Relaxed structures: Pnma NiGe(001) on F-43m CdTe(100)

7 cells of NiGe(001) on 6 of CdTe(100), with [1-10] along [001]; the film is strained by +3.4% and −3.0% in the plane and +0.0% along its normal. The learned potential PET-MAD placed the film on the substrate, for up to three pairs of terminations. DFT then relaxed up to 6 Å on each side of the interface, with the rest of the substrate held and the rest of the film rigid, and the same atoms of each slab alone.

The strained slab of Pnma NiGe(001) alone (56 Ge and 56 Ni atoms), relaxed in r2SCAN+rVV10:
112
Lattice="4.6152 4.6152 0 -13.8457 13.8457 0 0 0 24" pbc="T T F"
Ge -1.262 9.329 6.736
Ge -7.818 10.658 6.771
Ge -9.735 16.567 6.754
Ge -2.799 3.465 6.906
Ge -4.715 9.347 6.934
Ge -6.661 15.255 6.867
Ge 0.642 2.94 7.015
Ni 2.59 4.295 7.538
Ni -0.806 4.702 7.506
Ni -3.781 5.517 7.503
Ni -2.879 10.79 7.465
Ni -5.705 11.402 7.51
Ni -9.463 12.117 7.467
Ni -12.23 12.67 7.504
Ni -2.99 8.226 8.004
Ni -9.565 9.578 8.004
Ni -11.519 15.589 8.022
Ni -0.22 7.726 8.077
Ni -6.779 8.985 8.064
Ni -8.709 14.907 8.063
Ni -1.307 2.215 8.155
Ge -5.336 7.056 8.406
Ge -7.275 12.966 8.403
Ge 0.134 0.387 8.469
Ge 1.108 5.766 8.512
Ge -1.966 6.274 8.716
Ge -10.558 13.614 8.747
Ge -3.982 12.262 8.762
Ge 2.449 3.349 9.673
Ge -0.896 3.888 9.72
Ge -4.199 4.65 9.668
Ge -2.847 9.861 9.653
Ge -6.165 10.55 9.67
Ge -9.431 11.195 9.652
Ge -8.115 16.473 9.678
Ni 0.428 1.992 10.226
Ni 1.629 7.285 10.249
Ni -4.915 8.584 10.205
Ni -6.878 14.508 10.206
Ni -1.612 7.969 10.316
Ni -8.188 9.312 10.325
Ni -10.16 15.268 10.319
Ni 1.03 4.674 10.947
Ni -9.493 17.877 10.949
Ni -2.275 5.33 10.961
Ni -5.574 6 10.953
Ni -4.232 11.259 10.955
Ni -7.538 11.93 10.951
Ni -10.802 12.581 10.959
Ge 3.092 5.954 11.543
Ge -0.212 6.604 11.591
Ge -3.53 7.271 11.571
Ge -6.781 7.93 11.581
Ge -5.498 13.2 11.571
Ge -8.751 13.866 11.578
Ge -12.064 14.52 11.585
Ge 0.62 3.021 12.532
Ge -2.676 3.68 12.532
Ge -1.358 8.955 12.532
Ge -4.654 9.614 12.532
Ge -7.951 10.273 12.532
Ge -6.632 15.548 12.532
Ge -9.929 16.207 12.532
Ni 2.679 4.294 13.171
Ni -0.617 4.953 13.171
Ni -3.914 5.612 13.171
Ni -2.595 10.887 13.171
Ni -5.892 11.546 13.171
Ni -9.188 12.206 13.171
Ni -12.485 12.865 13.171
Ni -1.274 2.344 13.845
Ni 0.045 7.618 13.845
Ni -3.252 8.277 13.845
Ni -6.548 8.937 13.845
Ni -5.23 14.211 13.845
Ni -8.526 14.871 13.845
Ni -11.823 15.53 13.845
Ge -0.025 0.411 14.427
Ge 1.294 5.685 14.427
Ge -2.003 6.345 14.427
Ge -5.299 7.004 14.427
Ge -3.981 12.279 14.427
Ge -7.277 12.938 14.427
Ge -10.574 13.597 14.427
Ge 2.421 3.309 15.491
Ge -0.875 3.968 15.491
Ge -4.172 4.628 15.491
Ge -2.853 9.902 15.491
Ge -6.15 10.562 15.491
Ge -9.446 11.221 15.491
Ge -8.128 16.495 15.491
Ni 0.378 2.056 16.011
Ni 1.696 7.331 16.011
Ni -1.6 7.99 16.011
Ni -4.897 8.65 16.011
Ni -8.193 9.309 16.011
Ni -6.875 14.584 16.011
Ni -10.171 15.243 16.011
Ni 1.052 4.776 16.63
Ni -2.244 5.435 16.63
Ni -5.541 6.095 16.63
Ni -4.222 11.369 16.63
Ni -7.519 12.028 16.63
Ni -10.815 12.688 16.63
Ni -9.497 17.962 16.63
Ge 3.065 5.937 17.195
Ge -0.232 6.596 17.195
Ge -3.528 7.256 17.195
Ge -6.825 7.915 17.195
Ge -5.506 13.19 17.195
Ge -8.803 13.849 17.195
Ge -12.099 14.508 17.195

The interface (42 Cd, 56 Ge, 56 Ni and 42 Te atoms), relaxed in r2SCAN+rVV10:
196
Lattice="4.6152 4.6152 0 -13.8457 13.8457 0 0 0 46.08" pbc="T T F"
Cd 2.305 2.304 6.925
Cd -2.311 6.919 6.925
Cd -6.926 11.534 6.925
Te -0.323 2.311 6.961
Te -4.938 6.926 6.961
Te 0.319 6.923 6.957
Te -9.553 11.541 6.961
Te -4.296 11.539 6.957
Te -8.912 16.154 6.957
Cd 0 0.001 8.637
Cd -4.615 4.616 8.637
Cd 0 4.618 8.641
Cd -9.23 9.232 8.637
Cd -4.615 9.233 8.641
Cd -9.23 13.849 8.641
Te -2.309 4.63 10.287
Te 2.308 4.602 10.287
Te -6.925 9.245 10.287
Te -2.307 9.217 10.287
Te -6.922 13.833 10.287
Te -11.54 13.861 10.287
Cd -2.308 2.308 11.912
Cd 2.308 2.308 11.912
Cd -6.923 6.923 11.912
Cd -2.308 6.923 11.912
Cd -11.538 11.538 11.912
Cd -6.923 11.538 11.912
Te 0 2.308 13.544
Te -4.615 6.923 13.544
Te 0 6.923 13.544
Te -9.23 11.538 13.544
Te -4.615 11.538 13.544
Te -9.23 16.153 13.544
Cd 0 0 15.176
Cd -4.615 4.615 15.176
Cd 0 4.615 15.176
Cd -9.23 9.23 15.176
Cd -4.615 9.23 15.176
Cd -9.23 13.846 15.176
Te -2.308 4.615 16.808
Te 2.308 4.615 16.808
Te -6.923 9.23 16.808
Te -2.308 9.23 16.808
Te -11.538 13.846 16.808
Te -6.923 13.846 16.808
Cd -2.308 2.308 18.439
Cd 2.308 2.308 18.439
Cd -6.923 6.923 18.439
Cd -2.308 6.923 18.439
Cd -11.538 11.538 18.439
Cd -6.923 11.538 18.439
Te 0 2.308 20.071
Te -4.615 6.923 20.071
Te 0 6.923 20.071
Te -9.23 11.538 20.071
Te -4.615 11.538 20.071
Te -9.23 16.153 20.071
Cd 0 0 21.703
Cd -4.615 4.615 21.703
Cd 0 4.615 21.703
Cd -9.23 9.23 21.703
Cd -4.615 9.23 21.703
Cd -9.23 13.846 21.703
Te -6.931 13.802 23.247
Te -2.341 8.961 23.318
Te -6.903 9.063 23.253
Te -11.534 14.045 23.269
Te -2.297 4.552 23.439
Te 2.324 4.719 23.46
Cd -11.495 11.622 24.604
Cd -2.242 11.287 24.827
Cd -7.038 11.377 24.758
Cd -11.332 16.235 25.06
Cd -2.173 2.374 25.286
Cd -2.44 6.747 25.253
Te -4.631 11.946 26.213
Te -9.286 11.78 26.324
Te -8.92 16.102 26.52
Te -4.911 6.707 26.808
Te -0.142 7.416 26.754
Te 0.301 2.229 26.918
Cd 1.077 4.934 27.534
Cd -5.132 9.447 27.508
Cd -6.188 14.177 27.715
Ge -2.495 8.838 28.714
Ge -8.202 10.844 28.74
Ge -3.561 12.065 28.845
Ge -9.647 13.742 28.823
Ge -9.622 17.317 28.835
Ge -2.052 5.345 28.889
Ge -1.818 1.899 28.976
Ni -6.109 6.374 29.248
Ni -8.161 15.547 29.222
Ni 0.373 1.011 29.318
Ni -0.773 7.393 29.33
Ni -0.363 3.757 29.384
Ni -6.765 9.249 29.453
Ni -7.505 12.919 29.516
Ni 2.478 4.468 30.004
Ni -3.325 6.939 30.012
Ni -4.085 10.001 30.006
Ni -4.758 13.66 30.023
Ni -10.732 15.52 29.96
Ni -9.95 11.798 30.095
Ni -2.885 3.509 30.151
Ge -11.891 13.259 30.312
Ge -4.741 4.867 30.467
Ge -5.947 11.423 30.49
Ge 0.528 5.859 30.561
Ge 1.17 2.661 30.748
Ge -5.308 8.03 30.706
Ge -6.717 14.662 30.795
Ge -0.497 0.55 31.573
Ge -1.711 7.216 31.582
Ge -7.706 9.196 31.643
Ge -2.428 10.529 31.556
Ge -9.094 15.705 31.556
Ge -1.199 3.838 31.678
Ge -8.385 12.469 31.684
Ni -3.093 5.17 32.2
Ni 2.153 6.359 32.217
Ni -3.649 8.469 32.246
Ni -4.387 11.745 32.229
Ni -10.39 13.67 32.164
Ni 2.878 3.128 32.279
Ni -9.617 10.42 32.31
Ni -12.973 12.994 32.827
Ni 0.224 2.448 32.931
Ni -0.42 5.77 32.891
Ni -6.342 7.788 32.929
Ni -1.072 9.123 32.863
Ni -6.991 11.08 32.944
Ni -7.684 14.424 32.963
Ge -4.412 6.543 33.539
Ge 0.849 7.85 33.505
Ge -5.058 9.844 33.548
Ge -5.738 13.125 33.549
Ge -11.679 15.047 33.535
Ge 1.511 4.521 33.566
Ge -11.015 11.837 33.552
Ge -1.415 2.079 34.497
Ge -2.074 5.376 34.497
Ge -2.733 8.672 34.497
Ge -8.667 10.65 34.497
Ge -3.393 11.969 34.497
Ge -9.327 13.947 34.497
Ge -9.986 17.244 34.497
Ni 0.518 0.842 35.136
Ni -0.142 4.139 35.136
Ni -6.075 6.117 35.136
Ni -0.801 7.435 35.136
Ni -6.735 9.413 35.136
Ni -7.394 12.71 35.136
Ni -8.053 16.006 35.136
Ni -2.751 3.482 35.81
Ni 2.523 4.8 35.81
Ni -3.411 6.778 35.81
Ni -4.07 10.075 35.81
Ni -10.004 12.053 35.81
Ni -4.729 13.372 35.81
Ni -10.663 15.349 35.81
Ge 1.25 2.753 36.392
Ge -4.684 4.731 36.392
Ge 0.591 6.05 36.392
Ge -5.343 8.027 36.392
Ge -6.002 11.324 36.392
Ge -11.936 13.302 36.392
Ge -6.662 14.621 36.392
Ge -0.467 0.584 37.456
Ge -1.126 3.88 37.456
Ge -1.786 7.177 37.456
Ge -7.72 9.155 37.456
Ge -2.445 10.474 37.456
Ge -8.379 12.451 37.456
Ge -9.038 15.748 37.456
Ni 2.895 3.155 37.976
Ni -3.038 5.133 37.976
Ni 2.236 6.452 37.976
Ni -3.698 8.43 37.976
Ni -9.632 10.408 37.976
Ni -4.357 11.727 37.976
Ni -10.291 13.705 37.976
Ni 0.34 2.511 38.595
Ni -0.319 5.808 38.595
Ni -6.253 7.786 38.595
Ni -0.978 9.104 38.595
Ni -6.912 11.082 38.595
Ni -12.846 13.06 38.595
Ni -7.571 14.379 38.595
Ge 1.502 4.524 39.16
Ge -4.432 6.502 39.16
Ge 0.842 7.82 39.16
Ge -5.091 9.799 39.16
Ge -11.025 11.776 39.16
Ge -5.751 13.095 39.16
Ge -11.685 15.073 39.16
